Relaxed structures from a DFT study of interstitial H at the C core of the basal 90° Shockley partial in SiC (P63mc)

They can include metastable forms and reference structures, such as a clean host or a free molecule. Learned potentials proposed many of the starting structures, and made any amorphous part.

The defect in the dipole's cell (C448HSi448, charge -1), relaxed in r2SCAN:
897
Lattice="19.5527 -20.1928 -1.5565 17.7566 20.1928 1.5522 0 0 12.3107" pbc="T T T"
C 8.886 -5.49 -0.051
Si 8.908 -2.424 -0.102
C 17.576 -17.964 -0.01
Si 19.369 -17.341 -0.003
C 19.454 -15.448 -0.005
Si 15.938 -14.792 -0.008
Si 21.244 -14.824 -0.005
C 15.969 -12.902 -0.01
C 21.283 -12.921 -0.009
Si 14.205 -12.269 -0.011
Si 19.512 -12.286 -0.009
Si 24.855 -12.314 -0.016
C 14.204 -10.397 -0.013
C 19.52 -10.394 -0.011
C 24.866 -10.4 -0.012
Si 12.428 -9.781 -0.013
Si 17.742 -9.762 -0.012
Si 23.085 -9.757 -0.011
Si 28.433 -9.764 -0.015
C 12.41 -7.909 -0.019
C 17.721 -7.87 -0.013
C 23.076 -7.845 -0.011
C 28.441 -7.833 -0.009
Si 8.884 -7.34 -0.03
Si 14.168 -7.27 -0.016
Si 19.489 -7.239 -0.012
Si 24.858 -7.2 -0.009
Si 30.233 -7.208 -0.016
C 14.126 -5.396 -0.017
C 19.438 -5.35 -0.013
C 24.83 -5.287 -0.005
C 30.259 -5.289 -0.02
Si 5.406 -4.809 -0.009
Si 10.639 -4.842 -0.032
Si 15.869 -4.74 -0.015
Si 21.202 -4.705 -0.013
Si 32.079 -4.69 -0.01
Si 26.618 -4.619 0.03
C 10.633 -2.993 -0.039
C 5.484 -2.922 0.001
C 15.77 -2.851 -0.013
C 21.09 -2.81 -0.017
C 32.16 -2.783 -0.014
Si 3.782 -2.24 0.023
Si 13.975 -2.239 -0.023
Si 19.268 -2.196 -0.014
Si 24.643 -2.116 0.009
Si 30.373 -2.107 -0.028
C 13.775 -0.357 0.002
C 19.065 -0.311 -0.012
C 36.004 -0.303 -0.001
C 26.565 -2.684 0.09
C 4.019 -0.347 0.08
Si 5.878 0.243 0.115
H 7.786 -0.627 0.218
Si 27.171 0.538 0.369
C 8.041 -3.073 1.43
Si 9.368 0.209 1.355
Si 25.081 0.536 1.4
C 20.227 -17.979 1.54
C 22.118 -15.465 1.536
C 16.805 -15.43 1.53
Si 23.921 -14.853 1.53
Si 18.584 -14.806 1.531
C 13.326 -12.879 1.529
C 18.622 -12.91 1.529
C 23.954 -12.94 1.526
Si 16.856 -12.277 1.528
Si 22.179 -12.296 1.529
C 11.549 -10.406 1.526
C 16.859 -10.395 1.526
C 22.191 -10.394 1.528
C 27.54 -10.41 1.524
Si 9.773 -9.801 1.525
Si 15.083 -9.769 1.526
Si 20.408 -9.761 1.528
Si 25.761 -9.757 1.526
C 9.763 -7.938 1.516
C 15.062 -7.888 1.522
C 20.392 -7.861 1.527
C 25.762 -7.833 1.529
Si 11.525 -7.307 1.521
Si 16.822 -7.251 1.524
Si 22.167 -7.225 1.527
Si 27.548 -7.19 1.534
C 6.243 -5.468 1.53
C 11.5 -5.444 1.519
C 16.772 -5.367 1.524
C 22.12 -5.331 1.527
C 27.556 -5.269 1.546
Si 8.017 -4.898 1.488
Si 13.235 -4.771 1.519
Si 18.525 -4.723 1.525
Si 23.893 -4.676 1.531
Si 29.383 -4.657 1.533
C 13.156 -2.884 1.525
C 18.413 -2.831 1.524
C 23.778 -2.782 1.532
C 29.453 -2.759 1.534
Si 11.377 -2.286 1.508
Si 16.606 -2.212 1.526
Si 21.941 -2.174 1.527
Si 33.113 -2.173 1.53
C 16.395 -0.327 1.541
C 21.699 -0.292 1.524
C 33.355 -0.28 1.503
Si 19.899 0.329 1.53
Si 35.157 0.337 1.529
Si 29.924 0.396 1.525
C 8.967 2.103 1.464
C 14.385 2.18 1.536
C 19.73 2.222 1.533
C 24.914 2.387 1.548
Si 10.757 2.755 1.51
Si 16.154 2.82 1.533
Si 21.472 2.866 1.534
Si 31.857 2.897 1.546
C 5.249 4.694 1.545
C 10.691 4.661 1.528
C 16.071 4.713 1.535
C 21.4 4.75 1.542
C 31.921 4.782 1.545
Si 7.06 5.299 1.516
Si 12.472 5.313 1.532
Si 17.839 5.355 1.537
Si 23.149 5.405 1.549
Si 28.427 5.461 1.549
C 7.078 7.226 1.53
C 12.445 7.227 1.537
C 17.8 7.251 1.541
C 23.12 7.283 1.547
C 28.427 7.325 1.543
Si 10.655 7.849 1.536
Si 16.013 7.869 1.54
Si 21.342 7.888 1.544
Si 26.652 7.92 1.549
C 10.658 9.771 1.541
C 16.007 9.765 1.543
C 21.328 9.765 1.544
C 26.644 9.779 1.541
Si 14.229 10.401 1.543
Si 19.557 10.396 1.544
Si 24.868 10.387 1.543
C 14.25 12.309 1.548
C 19.569 12.287 1.548
C 24.866 12.254 1.541
Si 16.038 12.929 1.548
Si 21.345 12.9 1.547
C 2.879 -2.872 1.554
Si 6.356 -2.372 1.566
Si 27.661 -2.093 1.606
C 11.145 -0.403 1.553
C 1.331 -0.317 1.561
Si 3.138 0.301 1.583
Si 14.561 0.284 1.55
C 3.348 2.193 1.562
C 30.082 2.29 1.559
Si 5.182 2.791 1.56
Si 26.664 2.993 1.6
C 26.667 4.848 1.573
C 16.092 14.824 1.553
C 21.385 14.781 1.551
Si 17.888 15.45 1.555
C 17.998 17.346 1.563
Si 16.251 17.995 1.557
C 28.155 -0.239 1.737
C 6.697 -0.536 1.826
C 8.246 -0.536 2.597
Si 8.791 -2.365 2.945
C 8.877 -5.492 3.04
Si 10.613 -4.823 3.047
C 10.566 -2.932 3.049
Si 24.685 -2.12 3.04
C 24.416 -0.237 2.996
C 30.817 -0.248 3.016
Si 22.56 0.361 3.041
Si 7.942 2.72 3
C 7.953 4.644 3.04
C 17.571 -17.963 3.07
Si 19.363 -17.339 3.075
C 19.45 -15.446 3.072
Si 15.949 -14.779 3.069
Si 21.241 -14.822 3.072
C 15.976 -12.894 3.068
C 21.281 -12.919 3.068
Si 14.208 -12.272 3.069
Si 19.511 -12.286 3.068
Si 24.856 -12.313 3.063
C 14.206 -10.399 3.066
C 19.519 -10.394 3.067
C 24.867 -10.4 3.065
Si 12.43 -9.786 3.063
Si 17.741 -9.763 3.066
Si 23.085 -9.757 3.066
Si 28.433 -9.763 3.066
C 12.415 -7.918 3.056
C 17.719 -7.871 3.064
C 23.077 -7.845 3.066
C 28.441 -7.832 3.074
Si 8.883 -7.343 3.056
Si 14.17 -7.274 3.058
Si 19.488 -7.24 3.065
Si 24.859 -7.201 3.067
Si 30.233 -7.207 3.076
C 14.13 -5.399 3.055
C 19.436 -5.351 3.064
C 24.833 -5.29 3.067
C 30.261 -5.29 3.085
Si 5.401 -4.824 3.082
Si 15.871 -4.74 3.061
Si 21.199 -4.707 3.065
Si 32.085 -4.697 3.076
Si 26.622 -4.622 3.074
C 5.476 -2.95 3.105
C 15.769 -2.849 3.064
C 21.083 -2.815 3.064
C 32.179 -2.802 3.081
C 26.573 -2.689 3.077
Si 3.773 -2.249 3.099
Si 13.973 -2.242 3.066
Si 19.265 -2.197 3.063
Si 30.41 -2.111 3.071
C 3.952 -0.35 3.129
C 13.704 -0.361 3.116
C 19.054 -0.313 3.06
C 35.992 -0.301 3.081
Si 11.826 0.223 3.15
Si 0.495 0.321 3.102
Si 17.251 0.313 3.066
Si 32.56 0.362 3.054
C 6.063 2.131 3.089
C 11.668 2.124 3.079
C 17.077 2.207 3.068
C 22.359 2.248 3.075
C 32.708 2.257 3.079
C 27.527 2.378 3.147
Si 2.486 2.83 3.103
Si 13.457 2.782 3.076
Si 18.829 2.844 3.069
Si 24.074 2.931 3.098
Si 34.483 2.873 3.08
Si 29.277 3.001 3.093
C 13.38 4.683 3.074
C 18.745 4.732 3.075
C 24.033 4.802 3.099
C 29.301 4.853 3.083
Si 9.761 5.276 3.064
Si 15.159 5.335 3.076
Si 20.503 5.374 3.079
Si 25.784 5.447 3.107
Si 31.07 5.44 3.083
C 9.759 7.208 3.075
C 15.124 7.24 3.079
C 20.465 7.263 3.082
C 25.771 7.313 3.092
Si 7.979 7.859 3.072
Si 13.334 7.859 3.079
Si 18.684 7.878 3.08
Si 23.995 7.906 3.086
Si 29.311 7.924 3.083
C 13.332 9.767 3.082
C 18.672 9.765 3.082
C 23.983 9.771 3.082
Si 11.553 10.417 3.081
Si 16.898 10.399 3.083
Si 22.209 10.389 3.083
C 11.567 12.343 3.085
C 16.916 12.297 3.086
C 22.211 12.266 3.085
Si 18.697 12.918 3.088
Si 23.984 12.864 3.081
Si 13.365 12.95 3.085
C 18.748 14.807 3.093
C 13.409 14.851 3.087
Si 20.535 15.427 3.094
Si 15.219 15.467 3.091
C 15.323 17.366 3.093
Si 18.904 17.979 3.104
Si 5.745 0.239 3.193
Si 27.876 0.566 3.442
Si 8.311 0.206 4.359
C 8.047 -3.015 4.53
Si 29.968 0.542 4.473
C 8.791 2.079 4.529
C 20.224 -17.976 4.614
Si 22.033 -17.357 4.62
C 22.117 -15.462 4.61
C 16.803 -15.432 4.609
Si 18.583 -14.807 4.611
Si 23.919 -14.848 4.605
C 13.323 -12.887 4.608
C 18.622 -12.911 4.608
C 23.953 -12.937 4.602
Si 16.856 -12.277 4.608
Si 22.178 -12.295 4.606
C 11.551 -10.408 4.603
C 16.859 -10.394 4.606
C 22.191 -10.394 4.606
C 27.539 -10.411 4.602
Si 9.774 -9.807 4.602
Si 15.083 -9.769 4.604
Si 20.409 -9.759 4.605
Si 25.761 -9.756 4.605
C 9.767 -7.948 4.592
C 15.061 -7.886 4.6
C 20.393 -7.859 4.604
C 25.761 -7.831 4.607
Si 11.527 -7.317 4.589
Si 16.822 -7.251 4.602
Si 22.17 -7.223 4.605
Si 27.544 -7.18 4.613
C 6.252 -5.467 4.611
C 11.506 -5.455 4.579
C 16.772 -5.368 4.6
C 22.127 -5.325 4.604
C 27.534 -5.245 4.625
Si 8.017 -4.872 4.574
Si 13.245 -4.79 4.596
Si 18.526 -4.724 4.602
Si 23.904 -4.669 4.604
Si 29.338 -4.606 4.609
C 2.878 -2.867 4.636
C 13.18 -2.912 4.599
C 18.415 -2.832 4.602
C 23.813 -2.766 4.594
C 29.336 -2.631 4.606
Si 11.408 -2.359 4.616
Si 6.366 -2.301 4.638
Si 16.613 -2.214 4.602
Si 21.953 -2.172 4.595
Si 33.123 -2.174 4.612
C 16.419 -0.328 4.604
C 21.703 -0.292 4.57
C 33.354 -0.281 4.609
Si 14.605 0.289 4.613
Si 19.903 0.329 4.587
Si 35.152 0.338 4.621
Si 25.122 0.387 4.596
C 3.362 2.189 4.647
C 14.407 2.184 4.606
C 19.728 2.222 4.606
C 24.961 2.286 4.629
C 30.141 2.392 4.622
Si 10.687 2.679 4.597
Si 5.201 2.781 4.646
Si 16.168 2.825 4.608
Si 21.467 2.866 4.61
Si 31.891 2.939 4.619
C 10.656 4.619 4.608
C 5.254 4.688 4.627
C 16.077 4.717 4.612
C 21.397 4.752 4.617
C 26.664 4.835 4.649
C 31.94 4.811 4.62
Si 7.065 5.292 4.599
Si 12.454 5.294 4.611
Si 17.843 5.357 4.615
Si 23.143 5.418 4.625
Si 28.427 5.45 4.632
C 7.08 7.222 4.61
C 12.437 7.216 4.615
C 17.802 7.253 4.619
C 23.116 7.291 4.624
C 28.427 7.318 4.624
Si 10.653 7.852 4.614
Si 16.015 7.87 4.617
Si 21.34 7.891 4.622
Si 26.652 7.917 4.627
C 10.658 9.772 4.619
C 16.007 9.766 4.62
C 21.326 9.766 4.622
C 26.644 9.776 4.618
Si 14.229 10.404 4.62
Si 19.556 10.396 4.622
Si 24.868 10.385 4.621
C 14.249 12.312 4.624
C 19.567 12.285 4.626
C 24.865 12.252 4.619
Si 16.038 12.93 4.625
Si 21.343 12.896 4.626
C 16.091 14.825 4.629
C 21.38 14.775 4.632
Si 17.887 15.451 4.632
C 17.996 17.349 4.64
Si 16.247 17.995 4.635
Si 27.381 -2.065 4.672
C 6.562 -0.404 4.741
C 1.345 -0.317 4.651
Si 3.166 0.298 4.683
Si 26.67 2.975 4.674
C 11.02 -0.53 4.811
C 26.896 -0.232 4.798
C 9.478 -0.557 5.546
Si 8.974 -2.387 5.994
C 17.575 -17.963 6.146
Si 15.939 -14.792 6.147
C 15.97 -12.902 6.146
C 21.283 -12.92 6.146
Si 14.206 -12.271 6.145
Si 19.512 -12.286 6.146
Si 24.855 -12.313 6.141
C 14.205 -10.398 6.142
C 19.52 -10.394 6.144
C 24.866 -10.4 6.143
Si 12.429 -9.785 6.142
Si 17.742 -9.762 6.143
Si 23.084 -9.757 6.144
Si 28.433 -9.764 6.141
C 12.412 -7.914 6.136
C 17.72 -7.871 6.141
C 23.076 -7.845 6.144
C 28.441 -7.833 6.147
Si 8.883 -7.352 6.128
Si 14.17 -7.276 6.14
Si 19.489 -7.239 6.142
Si 24.858 -7.199 6.146
Si 30.233 -7.207 6.139
C 8.889 -5.507 6.105
C 14.131 -5.402 6.139
C 19.438 -5.35 6.141
C 24.83 -5.287 6.15
C 30.259 -5.289 6.135
Si 10.645 -4.883 6.136
Si 5.404 -4.813 6.148
Si 15.874 -4.744 6.14
Si 21.203 -4.706 6.141
Si 32.079 -4.69 6.146
C 10.655 -3.056 6.139
C 15.78 -2.854 6.142
C 21.092 -2.811 6.137
C 32.159 -2.783 6.141
Si 13.992 -2.248 6.142
Si 19.272 -2.196 6.138
Si 30.373 -2.107 6.128
C 19.076 -0.311 6.135
C 24.237 -0.261 6.099
C 30.638 -0.215 6.08
Si 17.266 0.313 6.14
Si 22.494 0.351 6.122
Si 32.492 0.373 6.127
C 11.7 2.124 6.127
C 17.081 2.207 6.146
C 22.349 2.247 6.146
Si 7.959 2.717 6.116
Si 13.475 2.795 6.138
Si 18.832 2.843 6.148
C 7.96 4.643 6.137
C 13.387 4.691 6.147
Si 9.762 5.28 6.145
Si 19.367 -17.341 6.152
C 19.453 -15.447 6.15
Si 21.243 -14.823 6.151
Si 26.619 -4.619 6.185
C 5.479 -2.929 6.16
C 26.565 -2.684 6.245
Si 3.781 -2.238 6.182
Si 24.643 -2.116 6.164
C 13.806 -0.361 6.151
C 4.035 -0.346 6.244
C 36 -0.303 6.154
Si 12.004 0.227 6.192
Si 0.487 0.324 6.174
C 6.095 2.142 6.204
C 32.696 2.258 6.157
C 27.516 2.355 6.226
Si 24.068 2.935 6.151
Si 29.269 2.949 6.176
Si 34.479 2.87 6.162
C 18.747 4.731 6.154
C 24.03 4.804 6.157
C 29.294 4.822 6.169
Si 15.164 5.339 6.15
Si 20.504 5.374 6.157
Si 25.784 5.444 6.18
Si 31.064 5.428 6.161
C 9.76 7.21 6.151
C 15.126 7.242 6.155
C 20.466 7.263 6.16
C 25.771 7.311 6.168
Si 7.979 7.859 6.151
Si 13.335 7.858 6.153
Si 18.685 7.879 6.159
Si 23.995 7.904 6.164
Si 29.311 7.924 6.16
C 13.334 9.766 6.157
C 18.672 9.766 6.161
C 23.983 9.769 6.16
Si 11.555 10.413 6.159
Si 16.898 10.399 6.16
Si 22.21 10.39 6.161
C 11.573 12.331 6.163
C 16.916 12.298 6.164
C 22.214 12.268 6.163
Si 13.367 12.947 6.165
Si 18.697 12.918 6.166
Si 23.989 12.864 6.161
C 13.414 14.848 6.169
C 18.747 14.808 6.171
Si 20.533 15.429 6.173
Si 15.221 15.466 6.17
C 15.328 17.364 6.174
Si 18.904 17.98 6.185
Si 5.92 0.243 6.319
Si 27.171 0.538 6.525
Si 9.439 0.194 7.395
C 8.068 -3.031 7.539
Si 8.028 -4.876 7.625
Si 25.081 0.535 7.556
C 8.981 2.088 7.588
C 20.226 -17.979 7.695
Si 22.037 -17.362 7.7
C 22.118 -15.465 7.692
C 16.805 -15.43 7.686
Si 23.921 -14.853 7.686
Si 18.584 -14.806 7.687
C 13.326 -12.88 7.684
C 18.622 -12.91 7.685
C 23.953 -12.939 7.682
Si 16.856 -12.278 7.683
Si 22.179 -12.296 7.685
C 11.55 -10.407 7.683
C 16.859 -10.395 7.682
C 22.191 -10.394 7.683
C 27.54 -10.411 7.68
Si 9.773 -9.804 7.682
Si 15.084 -9.771 7.682
Si 20.408 -9.761 7.683
Si 25.761 -9.757 7.682
C 9.765 -7.942 7.673
C 15.063 -7.889 7.678
C 20.391 -7.861 7.682
C 25.762 -7.833 7.685
Si 11.53 -7.319 7.682
Si 16.823 -7.252 7.68
Si 22.167 -7.226 7.683
Si 27.548 -7.19 7.69
C 6.253 -5.459 7.682
C 11.511 -5.463 7.682
C 16.775 -5.369 7.679
C 22.12 -5.331 7.683
C 27.556 -5.269 7.701
Si 13.243 -4.779 7.678
Si 18.528 -4.724 7.68
Si 23.893 -4.676 7.686
Si 29.383 -4.657 7.688
C 2.875 -2.873 7.707
C 13.177 -2.893 7.681
C 18.423 -2.833 7.678
C 23.779 -2.782 7.687
C 29.453 -2.759 7.689
Si 6.373 -2.356 7.701
Si 11.405 -2.303 7.671
Si 16.621 -2.213 7.68
Si 21.941 -2.175 7.682
Si 33.113 -2.173 7.685
C 11.204 -0.418 7.711
C 1.325 -0.316 7.711
C 16.437 -0.327 7.678
C 21.7 -0.292 7.679
C 33.354 -0.28 7.659
Si 3.131 0.304 7.731
Si 14.627 0.29 7.692
Si 19.901 0.329 7.684
Si 35.154 0.337 7.684
Si 29.924 0.396 7.68
C 3.346 2.197 7.715
C 14.404 2.186 7.68
C 19.731 2.221 7.688
C 30.082 2.29 7.714
C 24.913 2.387 7.704
Si 5.181 2.8 7.714
Si 10.772 2.754 7.667
Si 16.165 2.826 7.685
Si 21.472 2.866 7.69
Si 31.857 2.896 7.701
C 5.247 4.701 7.7
C 10.693 4.662 7.68
C 16.077 4.718 7.69
C 21.4 4.75 7.697
C 26.667 4.848 7.729
C 31.921 4.782 7.7
Si 7.061 5.298 7.676
Si 12.474 5.315 7.689
Si 17.843 5.357 7.692
Si 23.149 5.405 7.705
Si 28.427 5.461 7.704
C 7.079 7.225 7.688
C 12.446 7.228 7.693
C 17.802 7.253 7.696
C 23.12 7.283 7.703
C 28.427 7.325 7.699
Si 10.655 7.851 7.692
Si 16.015 7.871 7.696
Si 21.343 7.888 7.7
Si 26.652 7.918 7.705
C 10.658 9.771 7.697
C 16.007 9.766 7.699
C 21.328 9.765 7.7
C 26.644 9.776 7.697
Si 14.229 10.401 7.699
Si 19.557 10.396 7.7
Si 24.868 10.384 7.699
C 24.865 12.249 7.697
C 14.249 12.309 7.703
C 19.569 12.286 7.703
Si 16.038 12.929 7.704
Si 21.345 12.899 7.703
C 16.091 14.824 7.708
C 21.384 14.779 7.707
Si 17.886 15.449 7.711
C 17.994 17.345 7.718
Si 16.249 17.995 7.713
Si 27.661 -2.093 7.762
Si 26.664 2.993 7.756
C 6.751 -0.523 7.935
C 28.155 -0.239 7.893
C 8.305 -0.54 8.666
Si 8.82 -2.36 9.082
C 17.571 -17.963 9.226
Si 19.364 -17.34 9.231
C 19.451 -15.447 9.227
Si 15.949 -14.779 9.225
Si 21.241 -14.823 9.228
C 15.976 -12.894 9.224
C 21.281 -12.92 9.224
Si 14.208 -12.272 9.224
Si 19.511 -12.286 9.224
Si 24.857 -12.316 9.218
C 14.206 -10.4 9.222
C 19.52 -10.394 9.223
C 24.868 -10.402 9.221
Si 12.431 -9.787 9.221
Si 17.741 -9.763 9.222
Si 23.085 -9.758 9.222
Si 28.433 -9.764 9.221
C 12.417 -7.92 9.217
C 17.72 -7.872 9.22
C 23.077 -7.846 9.222
C 28.441 -7.832 9.23
Si 8.883 -7.334 9.207
Si 14.172 -7.274 9.216
Si 19.488 -7.24 9.221
Si 24.859 -7.201 9.223
Si 30.233 -7.208 9.231
C 8.878 -5.478 9.185
C 14.134 -5.401 9.213
C 19.436 -5.351 9.22
C 24.832 -5.29 9.222
C 30.26 -5.29 9.24
Si 5.404 -4.817 9.229
Si 10.62 -4.819 9.202
Si 15.875 -4.741 9.217
Si 21.2 -4.708 9.221
Si 32.085 -4.697 9.232
Si 26.622 -4.622 9.23
C 5.482 -2.944 9.238
C 10.577 -2.942 9.189
C 15.784 -2.852 9.217
C 21.085 -2.816 9.22
C 32.179 -2.802 9.237
C 26.573 -2.689 9.233
Si 3.776 -2.246 9.242
Si 13.995 -2.234 9.222
Si 19.267 -2.198 9.22
Si 24.684 -2.12 9.196
Si 30.41 -2.111 9.227
C 13.808 -0.351 9.215
C 19.058 -0.314 9.217
C 35.99 -0.301 9.235
C 24.415 -0.237 9.152
C 30.817 -0.248 9.171
Si 17.257 0.311 9.224
Si 22.558 0.36 9.198
Si 32.56 0.362 9.21
C 6.065 2.135 9.231
C 11.699 2.132 9.21
C 17.077 2.206 9.225
C 22.358 2.247 9.231
C 32.708 2.257 9.234
Si 7.954 2.689 9.151
Si 13.47 2.789 9.224
Si 18.829 2.844 9.226
Si 34.483 2.873 9.236
Si 29.277 3.001 9.249
C 7.96 4.626 9.194
C 13.39 4.69 9.226
C 18.746 4.732 9.231
C 29.301 4.853 9.239
Si 9.765 5.269 9.22
Si 15.164 5.339 9.231
Si 20.503 5.374 9.235
Si 31.07 5.44 9.239
C 9.759 7.205 9.229
C 15.127 7.243 9.234
C 20.465 7.263 9.237
C 25.771 7.312 9.248
Si 7.98 7.857 9.229
Si 13.335 7.859 9.235
Si 18.685 7.879 9.236
Si 23.995 7.905 9.242
Si 29.311 7.923 9.239
C 13.332 9.767 9.238
C 18.672 9.766 9.238
C 23.983 9.77 9.238
Si 11.553 10.417 9.237
Si 16.898 10.399 9.238
Si 22.211 10.391 9.239
C 11.567 12.343 9.241
C 16.916 12.297 9.242
C 22.215 12.27 9.241
Si 18.697 12.918 9.243
Si 23.99 12.869 9.236
Si 13.365 12.95 9.241
C 18.747 14.807 9.248
C 13.408 14.851 9.243
Si 20.533 15.427 9.248
Si 15.218 15.467 9.246
C 15.322 17.366 9.249
C 3.947 -0.349 9.261
Si 5.747 0.246 9.3
Si 11.952 0.224 9.268
Si 0.493 0.322 9.255
C 27.527 2.378 9.303
Si 24.073 2.93 9.254
C 24.033 4.802 9.255
Si 25.784 5.447 9.262
Si 18.902 17.98 9.257
Si 27.876 0.566 9.598
Si 8.4 0.166 10.521
Si 29.968 0.542 10.629
C 9.765 -7.939 10.745
Si 11.527 -7.307 10.747
C 11.505 -5.445 10.736
Si 8.016 -4.858 10.719
Si 13.243 -4.773 10.748
C 8.046 -3.001 10.672
C 13.173 -2.905 10.745
Si 11.397 -2.26 10.73
C 11.213 -0.457 10.744
C 21.7 -0.293 10.729
Si 19.897 0.328 10.748
C 8.816 2.05 10.688
Si 10.701 2.654 10.737
C 20.227 -17.978 10.769
Si 22.037 -17.361 10.774
C 22.118 -15.465 10.766
C 16.803 -15.432 10.765
Si 23.921 -14.853 10.76
Si 18.583 -14.808 10.767
C 13.323 -12.886 10.763
C 18.622 -12.911 10.764
C 23.953 -12.94 10.757
Si 16.856 -12.277 10.764
Si 22.179 -12.296 10.761
C 11.55 -10.406 10.76
C 16.859 -10.394 10.762
C 22.191 -10.395 10.761
C 27.539 -10.413 10.756
Si 9.773 -9.801 10.757
Si 15.083 -9.768 10.76
Si 20.409 -9.76 10.761
Si 25.761 -9.757 10.76
C 15.061 -7.886 10.758
C 20.393 -7.859 10.76
C 25.761 -7.832 10.763
Si 16.823 -7.251 10.758
Si 22.17 -7.223 10.761
Si 27.544 -7.181 10.768
C 6.252 -5.461 10.762
C 16.772 -5.368 10.758
C 22.127 -5.325 10.76
C 27.534 -5.245 10.78
Si 18.526 -4.724 10.759
Si 23.904 -4.669 10.759
Si 29.338 -4.606 10.765
C 2.883 -2.866 10.786
C 18.416 -2.832 10.76
C 23.812 -2.766 10.751
C 29.336 -2.631 10.761
Si 6.359 -2.283 10.768
Si 16.613 -2.213 10.76
Si 21.952 -2.172 10.752
Si 33.124 -2.174 10.767
Si 27.38 -2.065 10.828
C 6.523 -0.389 10.814
C 1.345 -0.317 10.801
C 16.422 -0.329 10.766
C 33.355 -0.281 10.765
Si 3.166 0.296 10.823
Si 14.605 0.284 10.767
Si 35.153 0.338 10.777
Si 25.121 0.387 10.752
C 3.363 2.187 10.798
C 14.404 2.183 10.763
C 19.725 2.221 10.764
C 24.96 2.285 10.785
C 30.141 2.392 10.778
Si 5.205 2.777 10.792
Si 16.163 2.823 10.765
Si 21.465 2.866 10.767
Si 31.891 2.939 10.775
Si 26.67 2.975 10.83
C 10.661 4.61 10.757
C 5.256 4.685 10.78
C 16.077 4.716 10.768
C 21.397 4.752 10.773
C 26.664 4.835 10.804
C 31.94 4.811 10.776
Si 7.069 5.281 10.752
Si 12.455 5.29 10.764
Si 17.843 5.356 10.771
Si 23.142 5.418 10.781
Si 28.427 5.451 10.787
C 7.082 7.215 10.764
C 12.438 7.215 10.77
C 17.802 7.253 10.774
C 23.116 7.291 10.78
C 28.427 7.318 10.78
Si 10.654 7.849 10.768
Si 16.016 7.871 10.773
Si 21.34 7.891 10.777
Si 26.652 7.918 10.783
C 10.658 9.771 10.774
C 16.007 9.766 10.776
C 21.327 9.767 10.778
C 26.644 9.777 10.775
Si 14.229 10.404 10.776
Si 19.556 10.397 10.778
Si 24.869 10.388 10.776
C 14.249 12.312 10.779
C 19.568 12.286 10.781
C 24.866 12.256 10.774
Si 16.038 12.93 10.781
Si 21.344 12.898 10.781
C 16.091 14.825 10.784
C 21.383 14.777 10.784
Si 17.887 15.451 10.787
C 17.995 17.349 10.795
Si 16.247 17.995 10.79
C 26.896 -0.232 10.953
C 8.8 -0.604 12.143
C 30.639 -0.215 12.236
C 24.237 -0.261 12.255
Si 11.931 0.222 12.262
Si 0.492 0.322 12.329
Si 17.247 0.311 12.308
Si 22.493 0.351 12.279
Si 32.493 0.373 12.282
C 11.687 2.13 12.286
C 17.074 2.205 12.307
C 22.349 2.247 12.302
C 32.696 2.258 12.313
Si 7.964 2.697 12.269
Si 13.461 2.786 12.295
Si 18.827 2.841 12.306
Si 24.067 2.935 12.307
Si 29.269 2.95 12.331
Si 34.479 2.87 12.317
C 7.962 4.631 12.29
C 13.386 4.687 12.303
C 18.745 4.73 12.31
C 24.03 4.804 12.313
C 29.294 4.822 12.325
Si 9.765 5.271 12.294
Si 15.161 5.336 12.305
Si 20.503 5.373 12.313
Si 25.784 5.445 12.336
Si 31.063 5.429 12.317
C 9.76 7.205 12.306
C 15.126 7.24 12.31
C 20.465 7.262 12.315
C 25.77 7.311 12.324
Si 7.98 7.856 12.304
Si 13.335 7.857 12.308
Si 18.684 7.878 12.314
Si 23.995 7.905 12.319
Si 29.311 7.925 12.316
C 13.334 9.765 12.313
C 18.672 9.765 12.316
C 23.984 9.771 12.316
Si 11.555 10.412 12.314
Si 16.898 10.399 12.316
Si 22.211 10.391 12.317
C 11.573 12.331 12.319
C 16.916 12.298 12.319
C 22.215 12.27 12.318
Si 13.367 12.947 12.32
Si 18.698 12.919 12.32
Si 23.99 12.87 12.315
C 13.414 14.848 12.325
C 18.749 14.809 12.325
Si 20.536 15.431 12.326
Si 15.221 15.466 12.325
C 15.329 17.364 12.329
Si 18.907 17.98 12.337
C 6.093 2.135 12.354
C 27.516 2.355 12.381
